Relaxed structures from a DFT study of interstitial Cu at the 90° Shockley partial in Ge (Fd-3m)

They can include metastable forms and reference structures, such as a clean host or a free molecule. Learned potentials proposed many of the starting structures, and made any amorphous part.

The defect in the dipole's cell (CuGe576, charge +1), relaxed in r2SCAN:
577
Lattice="19.6782 -19.7375 0.0104 21.9969 19.7375 -0.0297 0 0 16.0607" pbc="T T T"
Ge 20.505 -16.854 0.016
Ge 22.786 -16.017 0.014
Ge 15.736 -13.558 0.013
Ge 22.695 -13.559 0.01
Ge 18.055 -12.733 0.014
Ge 24.974 -12.694 0.007
Ge 11.008 -10.289 0.017
Ge 18.022 -10.266 0.01
Ge 24.947 -10.252 0.003
Ge 20.345 -9.449 0.008
Ge 20.374 -6.987 0.008
Ge 27.268 -6.996 -0.005
Ge 15.733 -6.157 0.002
Ge 22.699 -6.165 0.003
Ge 29.575 -6.197 0.016
Ge 8.612 -6.141 0.009
Ge 29.612 -3.75 0.03
Ge 8.528 -3.666 -0.002
Ge 15.835 -3.688 0.003
Ge 22.804 -3.703 0.003
Ge 3.828 -2.876 0.02
Ge 18.208 -2.878 0.002
Ge 25.137 -2.878 -0.005
Ge 18.524 -0.426 0.009
Ge 1.123 0.417 0.031
Ge 20.858 0.419 -0.011
Ge 35.525 2.833 0.011
Ge 7.672 2.917 -0.005
Ge 21.152 2.871 0
Ge 14.358 3.019 0.016
Ge 30.616 3.592 0.039
Ge 23.499 3.703 -0.001
Ge 37.829 3.714 -0.002
Ge 16.661 3.763 0.003
Ge 30.649 6.095 0.012
Ge 16.721 6.199 0.005
Ge 23.609 6.165 -0.002
Ge 32.996 6.943 -0.008
Ge 19.026 7.005 -0.002
Ge 25.95 6.977 0
Ge 25.982 9.446 -0.003
Ge 12.159 9.453 -0.014
Ge 19.047 9.453 0
Ge 14.459 10.246 0.022
Ge 21.351 10.279 -0.007
Ge 28.315 10.262 0.008
Ge 21.316 12.736 -0.008
Ge 28.29 12.741 -0.005
Ge 16.72 13.502 -0.016
Ge 23.619 13.564 -0.012
Ge 23.523 16.024 -0.012
Ge 18.897 16.833 -0.012
Ge 3.491 -0.414 0.08
Ge 7.948 0.45 0.073
Ge 14.435 12.678 0.057
Ge 31.923 -2.995 0.154
Ge 13.927 0.641 0.275
Ge 32.482 -0.66 0.713
Ge 11.606 0.648 1.304
Ge 34.789 -0.637 1.743
Ge 11.043 3 1.841
Ge 12.198 -6.08 1.943
Ge 12.234 -3.575 1.875
Ge 24.336 0.41 1.944
Ge 8.715 7.065 1.937
Ge 17.049 -16.849 2.024
Ge 19.343 -16.011 2.025
Ge 19.236 -13.554 2.019
Ge 26.123 -13.528 1.999
Ge 14.505 -12.79 2.019
Ge 21.539 -12.73 2.015
Ge 14.502 -10.293 2.011
Ge 21.503 -10.273 2.012
Ge 28.376 -10.252 1.982
Ge 16.842 -9.461 2.02
Ge 30.689 -9.499 2.001
Ge 9.838 -9.431 2.025
Ge 23.806 -9.44 2.012
Ge 30.682 -7.081 2.008
Ge 16.876 -6.981 2.022
Ge 23.833 -6.989 2.011
Ge 9.844 -6.922 2.012
Ge 19.221 -6.169 2.017
Ge 26.143 -6.172 2.003
Ge 5.033 -3.687 2.034
Ge 19.328 -3.702 2.02
Ge 26.233 -3.718 2.005
Ge 35.224 -3.025 2.01
Ge 21.677 -2.875 2.009
Ge 28.545 -2.914 2.042
Ge 7.354 -2.825 2.043
Ge 14.68 -2.815 1.988
Ge 28.799 -0.452 1.965
Ge 21.966 -0.42 1.991
Ge 17.495 0.424 2.04
Ge 39.373 0.425 1.99
Ge 4.263 2.887 2.015
Ge 17.72 2.88 2.015
Ge 24.656 2.862 1.994
Ge 34.169 3.539 2.004
Ge 20.041 3.705 2.01
Ge 27.048 3.652 1.992
Ge 6.508 3.768 1.98
Ge 13.272 3.896 1.997
Ge 27.127 6.133 1.997
Ge 34.16 6.061 1.994
Ge 20.146 6.162 2.006
Ge 13.299 6.301 2.01
Ge 29.488 6.927 2.036
Ge 15.609 7.03 2.013
Ge 22.465 6.994 2.004
Ge 29.507 9.431 2.013
Ge 15.613 9.456 2.025
Ge 22.5 9.456 2.004
Ge 17.904 10.278 2.008
Ge 24.82 10.28 2.002
Ge 17.866 12.722 2.007
Ge 24.795 12.747 2
Ge 20.153 13.553 2
Ge 27.115 13.582 2.002
Ge 20.054 16.003 1.994
Ge 22.331 16.847 1.993
Ge 22.018 19.309 2.004
Ge 32.97 -6.292 2.101
Ge 15.18 -0.384 2.086
Ge 4.663 0.435 2.089
Ge 31.71 2.766 2.11
Ge 32.96 -3.87 2.159
Ge 7.079 -0.355 2.197
Ge 31.087 0.36 2.411
Ge 11.741 -0.356 3.608
Ge 35.774 0.362 3.831
Ge 11.131 -2.764 3.91
Ge 38.181 -0.439 3.935
Ge 27.663 0.384 3.946
Ge 9.886 3.852 3.861
Ge 9.872 6.275 3.921
Ge 20.513 -16.849 4.032
Ge 22.792 -16.009 4.032
Ge 15.729 -13.577 4.02
Ge 22.69 -13.559 4.024
Ge 18.05 -12.747 4.023
Ge 24.978 -12.729 4.017
Ge 11.007 -10.296 4.027
Ge 18.022 -10.28 4.021
Ge 24.938 -10.286 4.015
Ge 20.344 -9.459 4.019
Ge 27.23 -9.469 3.997
Ge 13.336 -9.424 4.009
Ge 20.376 -6.998 4.018
Ge 27.231 -7.043 4.008
Ge 13.352 -6.919 3.986
Ge 29.541 -6.313 4.01
Ge 22.696 -6.167 4.016
Ge 8.682 -6.052 4.03
Ge 15.715 -6.128 4.027
Ge 29.568 -3.908 4.023
Ge 36.336 -3.775 4.044
Ge 22.8 -3.71 4.012
Ge 15.79 -3.647 4.035
Ge 8.669 -3.531 4.024
Ge 3.799 -2.887 4.032
Ge 18.186 -2.863 4.03
Ge 25.121 -2.885 4.007
Ge 3.471 -0.423 4.04
Ge 25.35 -0.429 3.987
Ge 1.144 0.426 4.015
Ge 20.878 0.417 4.037
Ge 28.161 2.815 4.035
Ge 35.491 2.832 3.98
Ge 14.294 2.907 3.981
Ge 21.166 2.872 4.015
Ge 7.62 3.016 4.014
Ge 16.607 3.709 4.018
Ge 23.514 3.699 4.004
Ge 37.812 3.692 3.989
Ge 16.699 6.162 4.02
Ge 23.622 6.167 4.006
Ge 32.997 6.932 4.01
Ge 19.008 6.981 4.012
Ge 25.965 6.982 4.002
Ge 12.159 7.068 4.014
Ge 19.037 9.432 4.01
Ge 12.152 9.486 4.02
Ge 26.001 9.462 4.004
Ge 14.466 10.236 4.039
Ge 21.339 10.269 4.011
Ge 28.339 10.298 4.012
Ge 21.306 12.726 4.008
Ge 28.337 12.795 4.004
Ge 16.718 13.519 4.024
Ge 23.608 13.553 4.005
Ge 23.504 16.01 4
Ge 18.902 16.847 3.998
Ge 18.504 -0.41 4.088
Ge 14.036 0.446 4.064
Ge 30.602 3.584 4.14
Ge 30.643 6.088 4.077
Ge 14.451 12.657 4.072
Ge 31.798 -3.013 4.171
Ge 8.045 0.627 4.301
Ge 31.228 -0.661 4.693
Ge 10.357 0.639 5.342
Ge 28.922 -0.65 5.749
Ge 34.897 -0.45 5.949
Ge 39.341 0.413 5.947
Ge 10.92 2.98 5.87
Ge 17.018 -16.86 6.032
Ge 19.321 -16.026 6.037
Ge 19.224 -13.565 6.035
Ge 26.122 -13.512 6.039
Ge 14.555 -12.734 6.027
Ge 21.529 -12.742 6.033
Ge 14.528 -10.256 6.014
Ge 21.491 -10.285 6.03
Ge 28.383 -10.262 5.999
Ge 23.795 -9.46 6.022
Ge 30.683 -9.467 6.035
Ge 9.837 -9.438 6.036
Ge 16.862 -9.443 6.026
Ge 16.892 -6.974 6.023
Ge 23.814 -7.012 6.024
Ge 30.677 -7.047 6.041
Ge 9.844 -6.933 6.034
Ge 19.234 -6.166 6.025
Ge 26.119 -6.209 6.016
Ge 12.193 -6.087 6.01
Ge 26.178 -3.772 6.018
Ge 5.015 -3.709 6.028
Ge 19.344 -3.705 6.024
Ge 12.221 -3.585 5.985
Ge 28.479 -3.027 6.001
Ge 21.692 -2.874 6.023
Ge 35.167 -2.922 6.026
Ge 7.317 -2.821 6.02
Ge 21.992 -0.422 6.038
Ge 24.329 0.423 6.02
Ge 4.269 2.9 6.029
Ge 17.705 2.873 6.028
Ge 24.637 2.876 6.023
Ge 13.231 3.74 5.997
Ge 20.037 3.698 6.019
Ge 27.008 3.688 6.021
Ge 34.313 3.677 6.019
Ge 6.52 3.792 6.043
Ge 13.266 6.185 6.005
Ge 20.143 6.159 6.019
Ge 27.11 6.158 6.021
Ge 34.232 6.153 6.012
Ge 8.731 7.043 5.955
Ge 15.573 6.985 6.028
Ge 22.467 6.983 6.015
Ge 29.463 6.969 6.049
Ge 15.594 9.424 6.043
Ge 22.499 9.445 6.015
Ge 29.497 9.457 6.028
Ge 17.896 10.242 6.018
Ge 24.82 10.267 6.013
Ge 17.871 12.683 6.013
Ge 24.789 12.734 6.009
Ge 20.148 13.554 6.013
Ge 27.107 13.562 6.011
Ge 20.06 16.013 6.008
Ge 22.339 16.852 6.008
Ge 22.031 19.318 5.986
Ge 32.977 -6.279 6.081
Ge 32.954 -3.858 6.126
Ge 14.634 -2.813 6.068
Ge 6.8 -0.384 6.131
Ge 4.497 0.433 6.07
Ge 17.322 0.429 6.096
Ge 31.989 2.815 6.122
Ge 14.896 -0.346 6.203
Ge 32.616 0.402 6.365
Ge 10.227 -0.389 7.621
Ge 10.852 -2.801 7.917
Ge 27.974 0.343 7.858
Ge 36.032 0.416 7.925
Ge 9.889 3.84 7.912
Ge 20.504 -16.854 8.046
Ge 22.785 -16.018 8.044
Ge 15.738 -13.554 8.042
Ge 22.693 -13.56 8.04
Ge 18.057 -12.731 8.044
Ge 24.973 -12.696 8.037
Ge 11.009 -10.287 8.045
Ge 18.023 -10.264 8.04
Ge 24.944 -10.255 8.033
Ge 13.346 -9.448 8.024
Ge 20.346 -9.448 8.038
Ge 27.246 -9.442 8.008
Ge 13.378 -6.961 8.001
Ge 20.375 -6.986 8.038
Ge 27.261 -7.003 8.023
Ge 15.734 -6.156 8.032
Ge 22.701 -6.164 8.034
Ge 29.568 -6.21 8.045
Ge 8.612 -6.141 8.04
Ge 29.592 -3.768 8.047
Ge 36.328 -3.808 7.998
Ge 8.528 -3.666 8.029
Ge 15.835 -3.687 8.033
Ge 22.806 -3.702 8.035
Ge 18.208 -2.878 8.032
Ge 25.139 -2.878 8.025
Ge 18.523 -0.426 8.04
Ge 25.535 -0.435 7.966
Ge 38.329 -0.438 7.99
Ge 20.858 0.419 8.02
Ge 28.213 2.814 7.986
Ge 7.672 2.917 8.026
Ge 21.152 2.871 8.031
Ge 35.524 2.85 8.034
Ge 14.357 3.019 8.046
Ge 23.499 3.704 8.029
Ge 37.832 3.718 8.025
Ge 16.66 3.763 8.033
Ge 30.652 6.099 8.039
Ge 16.721 6.199 8.036
Ge 23.609 6.165 8.028
Ge 9.864 6.261 7.965
Ge 32.999 6.946 8.016
Ge 12.163 7.033 8.008
Ge 19.026 7.005 8.028
Ge 25.95 6.977 8.029
Ge 25.982 9.446 8.027
Ge 12.157 9.453 8.015
Ge 19.047 9.452 8.03
Ge 21.351 10.279 8.022
Ge 28.315 10.263 8.038
Ge 21.316 12.735 8.018
Ge 28.29 12.741 8.026
Ge 16.72 13.496 8.011
Ge 23.619 13.564 8.019
Ge 23.523 16.024 8.017
Ge 18.894 16.832 8.012
Ge 3.829 -2.876 8.051
Ge 3.49 -0.414 8.114
Ge 1.122 0.416 8.064
Ge 7.948 0.45 8.103
Ge 30.621 3.597 8.056
Ge 14.458 10.247 8.051
Ge 14.433 12.679 8.081
Ge 31.9 -3.024 8.163
Ge 13.925 0.641 8.305
Ge 32.437 -0.672 8.599
Ge 11.605 0.648 9.334
Ge 34.737 -0.678 9.682
Ge 12.234 -3.575 9.906
Ge 11.043 3 9.871
Ge 19.235 -13.554 10.049
Ge 26.123 -13.528 10.029
Ge 14.509 -12.783 10.048
Ge 21.538 -12.731 10.046
Ge 14.504 -10.288 10.041
Ge 21.503 -10.273 10.042
Ge 28.374 -10.253 10.012
Ge 16.843 -9.458 10.05
Ge 30.689 -9.504 10.031
Ge 23.806 -9.441 10.043
Ge 30.678 -7.086 10.037
Ge 23.833 -6.989 10.041
Ge 9.844 -6.922 10.043
Ge 19.222 -6.168 10.048
Ge 26.144 -6.174 10.033
Ge 12.199 -6.08 9.973
Ge 26.235 -3.719 10.035
Ge 35.223 -3.045 10.027
Ge 21.678 -2.874 10.039
Ge 14.679 -2.815 10.018
Ge 28.829 -0.46 10.009
Ge 21.969 -0.42 10.02
Ge 24.343 0.409 9.965
Ge 39.362 0.427 10.012
Ge 4.263 2.886 10.046
Ge 17.719 2.88 10.045
Ge 24.658 2.862 10.023
Ge 34.177 3.558 10.028
Ge 20.04 3.705 10.04
Ge 27.051 3.652 10.014
Ge 6.508 3.768 10.011
Ge 13.272 3.896 10.027
Ge 27.128 6.133 10.024
Ge 34.163 6.076 10.023
Ge 20.145 6.162 10.036
Ge 13.298 6.301 10.04
Ge 15.608 7.031 10.044
Ge 22.465 6.995 10.034
Ge 8.715 7.063 9.967
Ge 29.508 9.43 10.043
Ge 22.499 9.457 10.034
Ge 17.903 10.276 10.038
Ge 24.82 10.281 10.032
Ge 17.866 12.72 10.035
Ge 24.795 12.747 10.03
Ge 20.153 13.548 10.027
Ge 27.115 13.581 10.033
Ge 20.055 15.997 10.014
Ge 22.331 16.845 10.023
Ge 22.013 19.307 10.037
Ge 17.046 -16.846 10.053
Ge 19.342 -16.012 10.055
Ge 9.839 -9.432 10.055
Ge 16.876 -6.979 10.052
Ge 32.967 -6.299 10.127
Ge 5.033 -3.688 10.065
Ge 19.328 -3.701 10.051
Ge 28.552 -2.922 10.071
Ge 7.355 -2.825 10.074
Ge 15.178 -0.384 10.116
Ge 4.666 0.435 10.119
Ge 17.493 0.424 10.069
Ge 31.724 2.788 10.13
Ge 29.491 6.925 10.064
Ge 15.611 9.458 10.054
Ge 32.955 -3.876 10.172
Ge 7.081 -0.355 10.228
Ge 31.158 0.369 10.404
Ge 11.741 -0.356 11.639
Cu 33.375 -0.21 11.669
Ge 11.131 -2.764 11.941
Ge 35.787 0.399 11.888
Ge 9.887 3.852 11.892
Ge 24.978 -12.729 12.047
Ge 24.938 -10.286 12.045
Ge 27.232 -9.47 12.028
Ge 13.336 -9.424 12.04
Ge 20.377 -6.997 12.049
Ge 27.232 -7.043 12.039
Ge 13.352 -6.919 12.016
Ge 29.545 -6.318 12.044
Ge 22.697 -6.168 12.047
Ge 22.8 -3.711 12.043
Ge 25.124 -2.887 12.037
Ge 38.201 -0.469 11.963
Ge 25.348 -0.431 12.012
Ge 1.145 0.427 12.043
Ge 27.662 0.402 11.955
Ge 14.293 2.907 12.012
Ge 21.165 2.872 12.044
Ge 35.487 2.865 12.016
Ge 7.62 3.016 12.045
Ge 16.606 3.71 12.048
Ge 23.514 3.701 12.031
Ge 37.82 3.699 12.022
Ge 16.698 6.163 12.05
Ge 23.621 6.168 12.035
Ge 9.872 6.275 11.951
Ge 32.997 6.933 12.043
Ge 19.008 6.982 12.042
Ge 25.966 6.982 12.03
Ge 12.159 7.068 12.045
Ge 19.037 9.433 12.041
Ge 26.002 9.462 12.033
Ge 21.339 10.268 12.041
Ge 28.34 10.297 12.042
Ge 21.306 12.726 12.038
Ge 28.338 12.794 12.035
Ge 23.608 13.552 12.035
Ge 23.503 16.009 12.029
Ge 18.906 16.821 12.026
Ge 20.513 -16.848 12.062
Ge 22.792 -16.009 12.063
Ge 15.729 -13.57 12.052
Ge 22.691 -13.558 12.054
Ge 18.052 -12.745 12.054
Ge 11.006 -10.295 12.059
Ge 18.023 -10.279 12.052
Ge 20.345 -9.459 12.05
Ge 8.682 -6.053 12.061
Ge 15.715 -6.128 12.058
Ge 29.573 -3.913 12.052
Ge 36.332 -3.777 12.072
Ge 15.789 -3.647 12.065
Ge 8.67 -3.532 12.054
Ge 3.799 -2.887 12.062
Ge 18.185 -2.863 12.06
Ge 3.473 -0.424 12.069
Ge 18.502 -0.41 12.116
Ge 14.035 0.446 12.094
Ge 20.875 0.417 12.063
Ge 28.163 2.828 12.063
Ge 30.645 6.085 12.107
Ge 12.152 9.486 12.052
Ge 14.465 10.237 12.07
Ge 14.448 12.659 12.103
Ge 16.717 13.516 12.053
Ge 31.817 -3.036 12.211
Ge 30.609 3.577 12.171
Ge 8.047 0.628 12.331
Ge 31.216 -0.695 12.8
Ge 10.358 0.639 13.373
Ge 28.851 -0.636 13.791
Ge 10.921 2.98 13.901
Ge 14.527 -10.258 14.045
Ge 28.384 -10.262 14.031
Ge 26.123 -6.208 14.048
Ge 12.192 -6.088 14.041
Ge 26.181 -3.77 14.048
Ge 12.221 -3.585 14.016
Ge 28.494 -3.031 14.036
Ge 34.892 -0.456 14.016
Ge 24.32 0.426 14.042
Ge 39.34 0.416 13.979
Ge 13.232 3.74 14.028
Ge 20.037 3.698 14.049
Ge 13.266 6.185 14.037
Ge 20.143 6.159 14.049
Ge 34.227 6.152 14.047
Ge 8.732 7.044 13.987
Ge 22.467 6.983 14.045
Ge 22.499 9.446 14.045
Ge 17.895 10.244 14.049
Ge 24.82 10.266 14.043
Ge 17.869 12.686 14.046
Ge 24.789 12.733 14.04
Ge 20.148 13.55 14.045
Ge 27.107 13.562 14.041
Ge 20.061 16.007 14.047
Ge 22.34 16.85 14.037
Ge 22.033 19.315 14.01
Ge 17.018 -16.857 14.065
Ge 19.323 -16.026 14.068
Ge 19.224 -13.565 14.066
Ge 26.122 -13.511 14.069
Ge 14.553 -12.736 14.061
Ge 21.529 -12.742 14.063
Ge 21.492 -10.284 14.061
Ge 23.797 -9.459 14.053
Ge 30.684 -9.468 14.068
Ge 9.837 -9.439 14.068
Ge 16.861 -9.445 14.057
Ge 16.891 -6.975 14.053
Ge 23.816 -7.011 14.055
Ge 30.68 -7.047 14.077
Ge 9.843 -6.934 14.065
Ge 32.981 -6.28 14.12
Ge 19.233 -6.167 14.055
Ge 5.015 -3.71 14.058
Ge 19.342 -3.705 14.054
Ge 21.69 -2.874 14.052
Ge 35.175 -2.928 14.061
Ge 7.317 -2.822 14.05
Ge 14.634 -2.814 14.098
Ge 21.985 -0.422 14.063
Ge 4.499 0.433 14.099
Ge 17.322 0.429 14.126
Ge 4.27 2.9 14.059
Ge 17.706 2.873 14.058
Ge 24.634 2.878 14.05
Ge 27.005 3.692 14.051
Ge 34.306 3.674 14.066
Ge 6.52 3.792 14.073
Ge 27.109 6.161 14.05
Ge 15.574 6.985 14.058
Ge 29.464 6.965 14.081
Ge 15.594 9.425 14.074
Ge 29.498 9.455 14.058
Ge 32.963 -3.859 14.179
Ge 6.802 -0.384 14.16
Ge 14.896 -0.346 14.234
Ge 31.983 2.806 14.166
Ge 32.6 0.394 14.507
Ge 10.227 -0.389 15.652
Ge 10.851 -2.801 15.947
Ge 27.928 0.36 15.904
Ge 9.889 3.84 15.942
Ge 27.249 -9.436 16.039
Ge 13.378 -6.962 16.031
Ge 36.328 -3.8 16.046
Ge 25.506 -0.434 15.991
Ge 38.342 -0.437 16.024
Ge 36.043 0.396 15.99
Ge 28.204 2.824 16.019
Ge 9.865 6.261 15.996
Ge 12.164 7.033 16.039
Ge 13.345 -9.45 16.055
